Relaxed point defects in Bi2OS2 (P4/nmm)

Each is one defect in a periodic cell, named by the atoms that it adds and removes. Nearby atoms may have rearranged, and its site needn't be the most stable one. Unless it was free, the lattice is the bulk crystal's, which may come from another functional.

One interstitial H atom (Bi32HO16S32, charge +1), loosely relaxed in r2SCAN+rVV10:
81
Lattice="7.896 7.896 0 -7.896 7.896 0 0 0 13.9119" pbc="T T T"
O -6.916 6.917 0.001
O -2.955 6.917 0.002
O -4.934 9.1 0.172
H -4.934 9.719 0.945
Bi -2.96 4.906 1.242
Bi 0.991 4.888 1.225
Bi 1.044 8.858 1.247
Bi 4.878 8.857 1.247
Bi -2.965 12.783 1.224
Bi 0.987 12.802 1.242
Bi 0.749 0.883 1.326
Bi -2.722 8.779 1.326
S -1.019 2.948 2.602
S 2.956 3.022 2.611
S -4.94 6.929 2.583
S -0.982 6.903 2.613
S 2.957 6.913 2.587
S 6.896 6.905 2.612
S -0.962 10.845 2.602
S 2.956 10.847 2.594
Bi -0.985 2.967 5.125
Bi 2.967 2.974 5.131
Bi -4.931 6.913 5.086
Bi 2.966 6.917 5.102
Bi -0.976 10.861 5.126
Bi 2.966 10.86 5.114
Bi -0.989 6.924 5.156
Bi 6.925 6.925 5.155
S 0.975 0.998 5.464
S -2.967 4.943 5.479
S 0.976 4.944 5.467
S 4.936 4.943 5.466
S -2.96 8.895 5.461
S 0.982 8.888 5.477
S 4.929 8.888 5.475
S 0.982 12.839 5.481
S -0.988 2.977 8.447
S 2.967 2.976 8.425
S -4.931 6.924 8.42
S -0.987 6.922 8.429
S 2.966 6.916 8.419
S 6.918 6.922 8.429
S -0.977 10.873 8.446
S 2.965 10.871 8.426
Bi 0.98 1.015 8.821
Bi 0.978 4.948 8.761
Bi 4.935 4.948 8.764
Bi -2.986 4.966 8.767
Bi -2.963 8.911 8.824
Bi 0.992 8.892 8.785
Bi 4.922 8.892 8.785
Bi 1.003 12.863 8.767
S 0.981 4.925 11.287
S -3.016 4.987 11.306
S -6.884 8.891 11.334
S -2.978 8.892 11.335
S 1.005 8.869 11.298
S 4.925 8.868 11.297
S -2.947 12.82 11.289
S 1.05 12.883 11.305
Bi 2.959 3.007 12.584
Bi -4.937 6.761 12.608
Bi -0.969 6.878 12.639
Bi 2.96 6.885 12.626
Bi 2.96 10.813 12.631
Bi -1.007 14.775 12.638
Bi -0.979 2.957 12.659
Bi -0.999 10.854 12.658
O 0.934 2.967 13.891
O -1.01 4.935 13.9
O 2.961 4.898 13.898
O 0.998 6.885 13.887
O 4.922 6.885 13.887
O -0.941 8.858 13.905
O 2.961 8.86 13.888
O 6.863 8.858 13.905
O 1.003 10.843 13.902
O 4.918 10.843 13.902
O -2.91 10.863 13.891
O -0.963 12.832 13.9
O 2.961 12.814 13.893

One interstitial H atom (Bi32HO16S32, charge -1), relaxed in r2SCAN+rVV10:
81
Lattice="7.896 7.896 0 -7.896 7.896 0 0 0 13.9119" pbc="T T T"
O -0.979 0.987 0.015
O 0.982 2.968 -0.001
O 2.959 4.952 -0.001
O -2.96 6.903 -0.001
O -0.998 8.883 0.015
O 2.96 8.883 0.017
O -2.96 10.864 0
O 2.959 12.813 -0.001
O 0.981 14.799 -0.001
Bi -6.899 8.882 1.244
Bi -2.972 8.882 1.243
Bi -2.963 4.925 1.265
Bi 0.987 4.944 1.264
Bi 4.934 4.943 1.265
Bi 0.975 8.883 1.264
Bi 4.946 8.883 1.264
Bi 0.988 12.82 1.264
S 2.95 3.085 2.516
S -4.946 6.786 2.51
S -0.979 2.954 2.629
S -1.014 6.922 2.63
S 2.953 6.912 2.608
S -1.011 10.847 2.63
S 2.953 10.858 2.606
S -0.976 14.815 2.629
H -4.912 8.886 4.177
Bi -4.93 7.112 5.024
Bi -4.931 10.678 5.029
Bi 2.963 6.855 5.123
Bi 2.963 10.922 5.125
Bi -1.028 2.991 5.161
Bi -0.941 6.887 5.164
Bi 6.869 6.886 5.162
Bi -0.939 10.886 5.163
S 1.006 4.855 5.497
S -2.973 5.014 5.494
S 1.056 8.884 5.491
S 4.87 8.884 5.489
S -2.978 12.75 5.494
S 1.002 12.91 5.495
S 0.748 0.984 5.723
S -2.711 8.881 5.744
S -4.926 6.943 8.448
S 2.97 6.902 8.448
S -4.925 10.822 8.448
S 2.97 10.865 8.448
S -0.999 2.975 8.485
S -0.954 6.893 8.484
S 6.896 6.895 8.486
S -0.955 10.873 8.483
Bi 0.974 0.986 8.82
Bi -2.97 4.95 8.789
Bi 0.988 4.92 8.79
Bi -2.955 8.882 8.825
Bi 0.987 8.883 8.795
Bi 4.928 8.883 8.796
Bi -2.97 12.816 8.79
Bi 0.989 12.845 8.79
S -2.964 4.942 11.306
S 0.997 4.931 11.307
S -6.901 8.883 11.346
S 0.992 8.883 11.306
S 4.937 8.883 11.306
S -2.964 12.824 11.306
S 0.996 12.835 11.307
S -2.962 8.882 11.353
Bi -0.982 2.964 12.668
Bi 2.958 2.968 12.662
Bi -4.938 6.901 12.661
Bi -0.997 6.905 12.667
Bi 2.959 6.917 12.672
Bi 2.959 10.848 12.671
Bi -0.997 10.86 12.667
Bi -0.983 14.801 12.668
O -0.988 4.935 13.91
O 0.982 6.923 13.909
O 4.937 6.922 13.91
O -4.937 8.883 13.907
O 0.982 10.842 13.909
O 4.937 10.843 13.909
O -0.99 12.831 13.91

One interstitial Na atom (Bi32NaO16S32, charge +1), relaxed in r2SCAN+rVV10:
81
Lattice="7.896 7.896 0 -7.896 7.896 0 0 0 13.9119" pbc="T T T"
O 0.97 2.951 0.014
O 2.953 4.933 0.022
O -2.962 6.913 0.012
O -4.942 8.881 0.046
O 2.953 8.88 0.013
O -2.961 10.849 0.012
O 2.953 12.829 0.022
O 0.971 14.81 0.015
Bi 0.874 0.983 1.165
Bi -2.857 8.88 1.154
Bi -2.963 4.917 1.262
Bi 0.975 4.947 1.263
Bi 4.931 4.945 1.263
Bi 1.009 8.88 1.259
Bi 4.899 8.88 1.261
Bi 0.974 12.811 1.264
S -0.994 2.972 2.618
S -1.009 6.892 2.619
S 2.948 6.969 2.601
S 2.949 10.795 2.602
S -1.009 10.869 2.618
S -0.995 14.792 2.619
S 2.946 3.381 2.804
S -4.948 6.487 2.808
Na -4.902 8.883 3.442
Bi -0.917 2.927 5.123
Bi -1.063 6.945 5.124
Bi 2.952 6.974 5.105
Bi -1.063 10.823 5.122
Bi 2.95 10.791 5.106
Bi -0.917 14.837 5.122
Bi 2.952 3.255 5.386
Bi -4.949 6.614 5.387
S -6.844 8.882 5.467
S -3.029 8.882 5.486
S 0.93 8.883 5.501
S 4.983 8.88 5.498
S -2.942 4.848 5.606
S 0.955 5.028 5.612
S 4.959 5.023 5.609
S 0.956 12.739 5.615
S -0.975 2.95 8.46
S 2.952 2.994 8.521
S -4.943 6.873 8.521
S -1.019 6.915 8.464
S 2.952 6.916 8.456
S -1.018 10.848 8.462
S 2.951 10.846 8.454
S -0.976 14.811 8.464
Bi 0.976 0.987 8.845
Bi -2.963 4.905 8.845
Bi 0.964 4.955 8.844
Bi 4.934 4.957 8.845
Bi -2.973 8.882 8.849
Bi 0.978 8.882 8.815
Bi 4.92 8.885 8.82
Bi 0.966 12.804 8.843
S 0.985 0.986 11.344
S -2.967 8.881 11.345
S 0.976 8.88 11.325
S 4.936 8.88 11.327
S -2.959 4.926 11.359
S 0.975 4.935 11.358
S 4.938 4.938 11.357
S 0.976 12.824 11.358
Bi -1.02 2.987 12.638
Bi -0.969 6.873 12.633
Bi 6.876 6.878 12.639
Bi -0.97 10.887 12.632
Bi 2.952 2.951 12.688
Bi -4.944 6.912 12.689
Bi 2.953 6.905 12.665
Bi 2.953 10.857 12.665
O -0.994 4.932 13.904
O 0.976 6.926 13.905
O 4.927 6.927 13.907
O -1 8.88 13.903
O 6.909 8.88 13.91
O 0.976 10.836 13.906
O 4.927 10.835 13.907
O -0.993 12.828 13.904

One interstitial Na atom (Bi32NaO16S32, charge -1), loosely relaxed in r2SCAN+rVV10:
81
Lattice="7.896 7.896 0 -7.896 7.896 0 0 0 13.9119" pbc="T T T"
O 2.959 4.927 0.008
O -4.935 8.868 0.022
O 2.961 8.874 0.004
O -2.962 10.839 0.003
Bi 0.886 0.978 1.164
Bi -2.863 8.871 1.185
Bi -2.967 4.892 1.262
Bi 0.977 4.929 1.27
Bi 1.012 8.866 1.272
Bi 4.911 8.868 1.268
Bi -2.947 12.823 1.27
Bi 0.997 12.789 1.266
S -0.962 2.959 2.599
S -1.005 6.897 2.601
S 2.954 6.961 2.591
S 2.955 10.817 2.573
S -1.023 10.859 2.595
S -0.976 14.793 2.602
S -4.923 6.454 2.696
S 2.961 3.246 2.768
Na -5.007 8.753 3.617
Bi -0.822 2.907 5.145
Bi 6.926 7.039 5.148
Bi -0.998 7.052 5.148
Bi 2.962 7.099 5.119
Bi -1.154 10.792 5.142
Bi 2.963 11.027 5.119
Bi -4.917 6.183 5.284
Bi 2.976 3.231 5.376
S -3.097 8.776 5.537
S 0.955 9.083 5.491
S 4.963 9.073 5.495
S 1.071 5.098 5.582
S 4.845 5.1 5.578
S -6.815 8.789 5.573
S -2.522 4.938 5.702
S 0.545 12.809 5.677
S 2.972 6.967 8.446
S 2.966 10.92 8.417
S -0.911 2.958 8.464
S 2.973 3.015 8.503
S -4.93 6.825 8.474
S -0.97 6.96 8.474
S 6.909 6.963 8.477
S -1.046 10.846 8.459
Bi -2.937 4.931 8.803
Bi 0.987 4.972 8.803
Bi 4.936 4.972 8.805
Bi -6.89 8.884 8.8
Bi -2.982 8.882 8.792
Bi 0.988 8.928 8.774
Bi 4.932 8.93 8.769
Bi 0.96 12.825 8.796
S -2.936 4.921 11.335
S 0.995 4.943 11.321
S 4.942 4.941 11.32
S -6.892 8.871 11.314
S -2.965 8.869 11.306
S 0.986 8.885 11.29
S 4.946 8.887 11.288
S 0.976 12.813 11.326
Bi -1.012 2.973 12.624
Bi -0.977 6.869 12.642
Bi -0.969 10.864 12.634
Bi -1.004 14.76 12.638
Bi -4.936 6.901 12.677
Bi 2.957 6.893 12.671
Bi -4.934 10.835 12.68
Bi 2.957 10.839 12.651
O -0.975 0.976 13.89
O 0.986 2.94 13.91
O -0.968 4.921 13.888
O -2.957 6.899 13.909
O 0.985 6.921 13.9
O 4.938 6.92 13.898
O -1.003 8.873 13.897
O 0.979 10.818 13.881
O 4.941 10.815 13.879
O -1.003 12.817 13.891
O 2.96 12.805 13.897
O 0.98 14.796 13.904

One interstitial Li atom (Bi32LiO16S32, charge -1), loosely relaxed in r2SCAN+rVV10:
81
Lattice="7.896 7.896 0 -7.896 7.896 0 0 0 13.9119" pbc="T T T"
O -2.964 2.966 0.007
O -1.003 4.945 0.006
O 2.96 4.94 0.01
O -4.938 4.955 0.019
O -6.909 6.933 0.007
O -2.961 6.929 0.007
O -4.934 8.898 0.026
O 2.961 8.886 0.01
O -2.954 10.866 -0.001
O 0.989 10.859 0.008
O -0.971 12.841 0.006
Bi 0.914 0.993 1.219
Bi -2.888 8.89 1.22
Bi -2.947 4.95 1.281
Bi 0.993 4.956 1.278
Bi 4.928 4.956 1.279
Bi 1.004 8.901 1.282
Bi 4.92 8.9 1.281
Bi 0.975 12.846 1.28
S -1.013 2.971 2.593
S -1.013 6.909 2.597
S 2.956 6.9 2.591
S 2.952 10.824 2.601
S -0.976 10.867 2.595
S -0.976 14.81 2.599
S 2.957 3.178 2.709
S -4.943 6.869 2.766
Li -4.94 9.014 3.687
Bi -0.985 2.842 5.135
Bi 2.961 6.746 5.135
Bi -1.151 6.985 5.14
Bi -0.984 10.734 5.136
Bi 2.961 10.699 5.136
Bi -0.819 14.879 5.141
Bi 2.963 3.518 5.299
Bi -4.932 6.731 5.37
S -6.728 9.043 5.429
S -3.157 9.044 5.44
S -3.045 4.794 5.53
S 0.985 8.664 5.491
S 4.935 8.67 5.502
S 1.066 12.69 5.543
S 0.563 4.955 5.604
S -2.547 12.843 5.597
S -0.989 2.908 8.449
S -1.05 6.922 8.445
S 2.961 6.853 8.436
S 2.976 10.796 8.442
S -0.904 14.807 8.439
S 2.966 3.045 8.458
S -4.918 6.866 8.507
S -0.972 10.819 8.451
Bi -2.961 4.894 8.798
Bi 0.949 4.937 8.795
Bi 0.984 8.845 8.777
Bi 4.935 8.84 8.779
Bi -6.899 8.89 8.792
Bi -2.972 8.895 8.795
Bi -2.931 12.834 8.794
Bi 0.988 12.793 8.802
S 0.995 0.999 11.3
S -2.952 4.928 11.316
S 0.974 4.946 11.325
S -2.955 8.897 11.303
S 0.992 8.877 11.3
S 4.943 8.875 11.303
S -2.935 12.842 11.323
S 0.995 12.826 11.323
Bi -1.002 2.993 12.658
Bi 2.96 2.967 12.688
Bi -4.937 6.93 12.687
Bi -0.968 6.908 12.656
Bi 2.96 6.922 12.674
Bi 6.886 6.908 12.654
Bi -0.976 10.89 12.658
Bi 2.96 10.88 12.683
O -0.99 0.994 13.908
O 0.978 2.967 13.91
O 0.983 6.922 13.906
O 4.938 6.92 13.906
O -0.987 8.891 13.907

One interstitial Li atom (Bi64LiO32S64, charge +1), relaxed in r2SCAN+rVV10:
161
Lattice="-15.792 0 0 0 -15.792 0 -7.896 -7.896 13.9119" pbc="T T T"
O -12.83 -14.804 0.01
O -12.831 -10.863 0.004
O -12.831 -2.955 0.004
Bi -14.872 -14.804 1.18
Bi -10.783 -14.804 1.17
Bi -6.893 -14.805 1.242
Bi -2.974 -14.805 1.242
Bi -10.85 -10.85 1.245
Bi -6.906 -10.854 1.24
Bi -2.964 -10.854 1.239
Bi -14.814 -10.849 1.244
Bi -14.802 -6.909 1.243
Bi -10.859 -6.909 1.244
Bi -6.909 -6.909 1.24
Bi -2.961 -6.909 1.24
Bi -14.812 -2.967 1.245
Bi -10.849 -2.968 1.244
Bi -6.906 -2.965 1.24
Bi -2.964 -2.964 1.24
S -16.789 -16.789 2.589
S -8.868 -16.79 2.583
S -4.933 -16.777 2.587
S -16.791 -12.823 2.583
S -8.869 -12.825 2.587
S -4.933 -12.836 2.587
S -16.782 -8.881 2.592
S -12.83 -8.874 2.595
S -8.875 -8.881 2.592
S -4.933 -8.889 2.591
S -16.783 -4.94 2.592
S -12.827 -4.947 2.594
S -8.876 -4.939 2.593
S -4.933 -4.933 2.591
S -12.827 -16.932 2.746
S -12.835 -12.683 2.744
Li -12.778 -14.806 3.533
Bi -16.765 -16.762 5.096
Bi -8.902 -16.763 5.089
Bi -4.936 -16.769 5.098
Bi -16.762 -12.846 5.09
Bi -8.899 -12.844 5.095
Bi -4.938 -12.839 5.099
Bi -16.821 -8.859 5.098
Bi -8.842 -8.859 5.099
Bi -4.937 -8.909 5.096
Bi -12.831 -8.831 5.103
Bi -16.822 -4.956 5.098
Bi -12.833 -4.984 5.102
Bi -8.841 -4.957 5.099
Bi -4.937 -4.907 5.097
Bi -12.835 -16.987 5.338
Bi -12.837 -12.621 5.335
S -14.709 -14.814 5.357
S -10.949 -14.795 5.359
S -14.837 -18.806 5.516
S -10.82 -18.817 5.527
S -18.747 -18.735 5.46
S -6.92 -18.729 5.457
S -18.734 -14.802 5.459
S -6.928 -14.808 5.459
S -18.742 -10.881 5.457
S -6.914 -10.874 5.461
S -14.842 -10.792 5.527
S -10.825 -10.803 5.514
S -18.785 -6.904 5.465
S -14.825 -6.91 5.468
S -10.837 -6.907 5.468
S -6.876 -6.914 5.466
S -16.777 -16.775 8.435
S -8.892 -16.772 8.429
S -4.936 -16.778 8.432
S -16.774 -12.834 8.43
S -8.889 -12.832 8.435
S -4.937 -12.829 8.432
S -16.793 -8.875 8.442
S -12.831 -8.877 8.444
S -8.875 -8.878 8.44
S -4.934 -8.887 8.433
S -16.79 -4.938 8.439
S -12.832 -4.937 8.446
S -8.872 -4.939 8.443
S -4.939 -4.927 8.433
S -12.831 -16.796 8.487
S -12.835 -12.811 8.485
Bi -18.76 -18.753 8.797
Bi -14.821 -18.774 8.812
Bi -10.842 -18.772 8.815
Bi -6.905 -18.752 8.796
Bi -18.76 -14.805 8.795
Bi -14.816 -14.806 8.794
Bi -10.848 -14.804 8.795
Bi -6.904 -14.805 8.795
Bi -18.759 -10.859 8.796
Bi -6.903 -10.858 8.797
Bi -14.82 -10.838 8.814
Bi -10.843 -10.837 8.812
Bi -18.763 -6.909 8.809
Bi -14.806 -6.909 8.796
Bi -10.856 -6.91 8.797
Bi -6.902 -6.91 8.808
S -18.755 -18.753 11.308
S -14.812 -18.755 11.319
S -10.853 -18.755 11.321
S -6.911 -18.752 11.307
S -18.76 -14.802 11.305
S -14.812 -14.802 11.293
S -10.852 -14.803 11.293
S -6.905 -14.802 11.304
S -18.754 -10.852 11.307
S -14.812 -10.851 11.321
S -10.852 -10.85 11.318
S -6.91 -10.852 11.308
S -18.757 -6.906 11.314
S -14.81 -6.906 11.307
S -10.855 -6.907 11.308
S -6.909 -6.907 11.314
Bi -16.762 -20.703 12.632
Bi -12.83 -20.724 12.647
Bi -8.897 -20.706 12.634
Bi -8.88 -16.773 12.649
Bi -16.78 -12.837 12.649
Bi -8.88 -12.836 12.65
Bi -16.762 -8.906 12.631
Bi -12.83 -8.886 12.647
Bi -8.896 -8.904 12.634
Bi -20.727 -20.728 12.659
Bi -20.726 -16.779 12.654
Bi -16.78 -16.773 12.65
Bi -12.83 -16.776 12.652
Bi -20.726 -12.83 12.654
Bi -12.83 -12.834 12.652
Bi -20.727 -8.881 12.66
O -16.773 -22.701 13.887
O -12.831 -22.702 13.901
O -8.887 -22.701 13.891
O -22.707 -20.727 13.907
O -18.745 -20.727 13.905
O -14.803 -20.727 13.9
O -10.858 -20.727 13.9
O -12.832 -18.751 13.899
O -16.776 -18.748 13.901
O -8.887 -18.748 13.9
O -22.701 -16.776 13.904
O -18.752 -16.777 13.905
O -14.802 -16.775 13.9
O -10.858 -16.774 13.9
O -20.727 -14.805 13.904
O -16.777 -14.805 13.903
O -12.831 -14.805 13.899
O -8.885 -14.805 13.903
O -22.7 -12.832 13.905
O -18.752 -12.833 13.904
O -14.802 -12.835 13.9
O -10.858 -12.834 13.9
O -16.776 -10.862 13.9
O -12.83 -10.859 13.899
O -8.886 -10.861 13.901
O -22.707 -8.881 13.908
O -18.745 -8.881 13.905
O -14.803 -8.883 13.899
O -10.857 -8.882 13.9

One interstitial B atom (BBi32O16S32, charge +3), loosely relaxed in r2SCAN+rVV10:
81
Lattice="7.896 7.896 0 -7.896 7.896 0 0 0 13.9119" pbc="T T T"
O -0.951 4.926 0.011
O -2.969 6.944 0.008
O 2.956 12.817 0
O 6.904 8.854 0.1
O 0.961 14.798 0.094
O 1.293 2.955 0.231
O -4.939 9.15 0.262
B -5.581 10.199 0.854
Bi 4.93 4.929 1.131
Bi -2.952 4.938 1.264
Bi 0.997 5.062 1.262
Bi -2.833 8.884 1.272
Bi 0.997 8.892 1.253
Bi 4.824 8.883 1.263
Bi 0.989 12.715 1.265
Bi -7.352 8.433 1.704
S 2.992 3.004 2.494
S -1.006 2.944 2.602
S -4.956 6.886 2.61
S -0.994 6.902 2.598
S 2.938 6.93 2.568
S -0.969 10.843 2.569
S 2.956 10.857 2.595
S 6.769 6.774 2.735
Bi -1.022 2.959 5.121
Bi -4.933 6.875 5.126
Bi -0.992 6.901 5.139
Bi 2.935 6.915 5.095
Bi -0.978 10.833 5.096
Bi 2.951 10.845 5.126
Bi -4.99 10.798 5.268
S 0.975 0.976 5.385
S 0.988 4.922 5.436
S 4.913 4.916 5.429
S -2.977 8.894 5.438
Bi -1.009 14.78 5.354
S -2.965 4.932 5.494
S 0.981 8.878 5.461
S 4.923 8.874 5.504
S 0.978 12.827 5.507
S 2.96 2.964 8.244
S -0.985 2.97 8.427
S -4.93 6.92 8.435
S -0.982 6.917 8.42
S 2.968 6.918 8.411
S 6.909 6.916 8.418
S -0.986 10.873 8.41
S 2.973 10.874 8.423
Bi -2.943 12.846 8.622
Bi 0.992 4.974 8.747
Bi -2.938 4.948 8.797
Bi -2.912 8.889 8.762
Bi 1.009 8.905 8.755
Bi 4.958 8.935 8.776
Bi 1.045 12.851 8.78
Bi -6.901 8.887 8.878
S 4.974 4.974 11.19
S -2.939 4.937 11.347
S 1.029 4.914 11.276
S -2.978 8.92 11.286
S 1.007 8.904 11.278
S 5.017 8.972 11.319
S 1.083 12.908 11.322
S -6.837 8.949 11.372
Bi 3.204 3.224 12.27
Bi 2.959 6.966 12.601
Bi -0.943 10.855 12.606
Bi 2.95 10.851 12.608
Bi -1.093 2.923 12.674
Bi -4.979 6.812 12.684
Bi -0.993 6.909 12.652
Bi 6.933 6.937 12.685
O 3.003 4.995 13.788
O -2.915 10.898 13.787
O 0.998 6.934 13.867
O 4.946 6.939 13.867
O -0.965 8.895 13.876
O 2.95 8.896 13.891
O 0.997 10.846 13.883
O 4.92 10.849 13.902
O -0.96 12.845 13.877

One interstitial B atom (BBi32O16S32, charge +1), loosely relaxed in r2SCAN+rVV10:
81
Lattice="7.896 7.896 0 -7.896 7.896 0 0 0 13.9119" pbc="T T T"
O 2.931 4.896 0.024
O -4.965 4.974 0.024
O -4.953 8.884 0.008
Bi 0.797 0.987 1.113
Bi -2.944 4.898 1.214
Bi 0.917 4.968 1.221
Bi 4.953 4.971 1.214
Bi -2.907 8.883 1.191
Bi 0.916 12.798 1.222
Bi 0.968 8.883 1.271
Bi 4.882 8.882 1.253
S -1.048 2.898 2.56
S -0.99 6.914 2.592
S 2.921 6.905 2.582
S 6.848 6.973 2.56
S -0.989 10.853 2.593
S 2.921 10.862 2.583
S -4.889 7.267 2.897
S -4.889 10.502 2.897
B -5.329 8.884 3.603
Bi -0.949 2.678 5.088
Bi -0.947 6.849 5.137
Bi 2.905 6.889 5.114
Bi 6.947 7.194 5.088
S -6.331 8.885 5.143
Bi -0.946 10.921 5.137
Bi 2.904 10.88 5.114
S 0.974 4.736 5.476
S -2.825 4.76 5.479
S 5.071 5.111 5.479
S 0.96 8.884 5.474
S 4.689 8.885 5.521
S 0.976 13.035 5.476
Bi 3.186 3.191 5.589
Bi -4.709 6.683 5.59
S -2.798 8.887 5.607
S -0.962 2.916 8.425
S -0.96 6.894 8.439
S 2.959 6.892 8.432
S 6.935 6.958 8.425
S -0.959 10.875 8.438
S 2.959 10.878 8.432
S -4.88 6.898 8.477
S -4.88 10.872 8.476
Bi 0.957 0.989 8.799
Bi -2.93 4.889 8.788
Bi 0.978 4.942 8.774
Bi 4.967 4.983 8.787
Bi -2.89 8.885 8.795
Bi 1.005 8.885 8.761
Bi 4.895 8.884 8.761
Bi 0.978 12.826 8.774
S 0.951 0.988 11.278
S -2.965 4.932 11.301
S 0.961 4.93 11.291
S 4.931 4.939 11.3
S -2.927 8.884 11.312
S 0.983 8.884 11.295
S 4.896 8.884 11.291
S 0.961 12.837 11.292
Bi -1.046 2.985 12.582
Bi -1.013 6.924 12.608
Bi 6.85 6.885 12.582
Bi -1.013 10.842 12.608
Bi 2.939 2.955 12.685
Bi -4.957 6.915 12.686
Bi 2.915 6.9 12.651
Bi 2.915 10.866 12.652
O 6.823 8.883 13.82
O -2.99 2.997 13.887
O 0.936 2.962 13.86
O -1.015 4.927 13.902
O -2.966 6.896 13.893
O 0.956 6.873 13.905
O 4.906 6.874 13.887
O -0.962 8.883 13.865
O 2.919 8.883 13.885
O -2.966 10.871 13.892
O 0.957 10.893 13.905
O -1.015 12.84 13.902
O 0.936 14.805 13.86

One interstitial B atom (BBi32O16S32, charge +2, atomic moments summing to 0.7 μB), loosely relaxed in r2SCAN+rVV10:
81
Lattice="7.896 7.896 0 -7.896 7.896 0 0 0 13.9119" pbc="T T T"
O 2.933 4.896 0.021
O -4.962 4.975 0.022
O -4.963 8.884 0.013
Bi 0.807 0.987 1.087
Bi -2.945 4.903 1.206
Bi 0.92 4.964 1.21
Bi 4.951 4.967 1.206
Bi -2.914 8.883 1.19
Bi 4.873 8.883 1.242
Bi 0.92 12.803 1.211
Bi 0.967 8.883 1.263
S -1.037 2.944 2.566
S -0.986 6.924 2.599
S 2.933 6.906 2.582
S 6.859 6.927 2.566
S -0.987 10.843 2.599
S 2.933 10.861 2.582
S -4.924 7.263 2.91
S -4.924 10.505 2.909
B -5.417 8.884 3.563
Bi -0.938 2.866 5.078
Bi -0.943 6.899 5.123
Bi 2.966 6.931 5.094
Bi 6.959 7.006 5.078
S -6.478 8.884 5.083
Bi 2.966 10.838 5.094
Bi -0.943 10.869 5.122
S -2.836 4.819 5.481
S 1 4.851 5.476
S 0.995 8.884 5.487
S 4.848 8.884 5.47
S -2.836 12.949 5.482
S 1 12.917 5.477
Bi 3.144 3.145 5.604
Bi -4.752 6.728 5.605
S -2.873 8.884 5.628
S -0.951 2.936 8.421
S -0.961 6.903 8.438
S 2.972 6.904 8.427
S -0.962 10.865 8.438
S 2.972 10.864 8.427
S -0.952 14.832 8.421
S -4.884 6.894 8.479
S -4.884 10.874 8.478
Bi 0.95 0.988 8.814
Bi -2.926 4.891 8.806
Bi 0.976 4.957 8.796
Bi 4.97 4.981 8.807
Bi -2.885 8.884 8.822
Bi 1.007 8.884 8.788
Bi 4.91 8.884 8.764
Bi 0.976 12.811 8.796
S 0.947 0.988 11.286
S -2.969 4.935 11.313
S 0.961 4.934 11.305
S 4.927 4.936 11.312
S -2.935 8.884 11.331
S 0.985 8.884 11.309
S 4.899 8.884 11.287
S 0.961 12.833 11.305
Bi -1.051 2.988 12.575
Bi -1.01 6.928 12.608
Bi 2.918 6.902 12.644
Bi 6.845 6.883 12.575
Bi -1.01 10.839 12.608
Bi 2.918 10.865 12.645
Bi 2.943 2.958 12.677
Bi -4.953 6.913 12.677
O 6.818 8.883 13.823
O -2.99 2.995 13.891
O 0.936 2.963 13.858
O -1.016 4.932 13.899
O -2.97 6.904 13.896
O 0.959 6.88 13.904
O 4.905 6.876 13.891
O -0.969 8.884 13.877
O 2.932 8.884 13.886
O -2.97 10.863 13.896
O 0.959 10.887 13.904
O -1.016 12.836 13.899
O 0.936 14.804 13.858

One interstitial Ni atom (Bi32NiO16S32, charge +2), loosely relaxed in r2SCAN+rVV10:
81
Lattice="7.896 7.896 0 -7.896 7.896 0 0 0 13.9119" pbc="T T T"
O -0.981 0.991 0.031
O -0.98 4.924 0.03
O -6.911 6.922 0.023
O -2.981 6.923 0.024
O 0.985 6.89 0.023
O 4.915 6.888 0.024
O -1.013 8.889 0.031
O 2.951 8.876 0.009
O 0.974 10.854 0.001
O 4.928 10.854 0.001
O -1.013 12.818 0.031
O 2.952 12.832 0.01
O 1.08 2.958 0.091
O 2.951 4.829 0.097
O -4.945 8.983 0.097
O -3.073 10.854 0.089
Bi 0.951 0.957 1.334
Bi -2.987 4.914 1.287
Bi 0.951 4.958 1.335
Bi 4.95 4.958 1.332
Bi -2.946 8.853 1.331
Bi 0.994 8.896 1.288
Bi 4.909 8.897 1.287
Bi 0.995 12.811 1.288
S -1.035 2.958 2.605
S -4.953 6.877 2.605
S -1.004 6.904 2.603
S 2.943 6.936 2.606
S 6.892 6.908 2.603
S -0.973 10.854 2.604
S 2.941 10.854 2.597
S 2.937 2.958 2.686
Bi -1.029 2.959 5.121
Bi -4.95 6.89 5.117
Bi -1.008 6.907 5.117
Bi 2.945 6.923 5.118
Bi 6.888 6.905 5.117
Bi -0.989 10.855 5.118
Bi 2.947 10.855 5.123
Bi 2.941 2.959 5.163
S 0.96 0.981 5.477
S -2.986 4.932 5.504
S 0.96 4.936 5.477
S 4.912 4.934 5.485
S -2.984 8.88 5.485
S 0.965 8.881 5.499
S 4.91 8.881 5.504
S 0.966 12.829 5.499
S -1.009 2.958 8.419
S 2.947 2.958 8.434
S -4.952 6.904 8.425
S -1.007 6.904 8.409
S 2.944 6.909 8.426
S 6.889 6.909 8.41
S -1.004 10.854 8.411
S 2.941 10.854 8.446
Bi 0.927 0.939 8.674
Bi 0.927 4.977 8.672
Bi -2.917 8.838 8.657
Bi -2.917 12.87 8.656
Bi -2.977 4.917 8.822
Bi 0.989 8.889 8.822
Bi 4.919 8.895 8.823
Bi 0.99 12.819 8.821
S 0.983 0.984 11.229
S 0.983 4.931 11.229
S 4.931 4.932 11.219
S -2.966 8.88 11.219
S -2.956 4.935 11.342
S 0.982 8.875 11.341
S 4.94 8.876 11.342
S 0.981 12.833 11.341
Bi -4.931 10.853 11.37
Bi -1.006 2.957 12.698
Bi -4.951 6.893 12.7
Bi -0.999 6.904 12.734
Bi 2.944 6.918 12.7
Bi 6.897 6.907 12.735
Bi -0.989 10.853 12.705
Bi 2.95 10.853 12.654
Ni 2.949 2.958 13.898
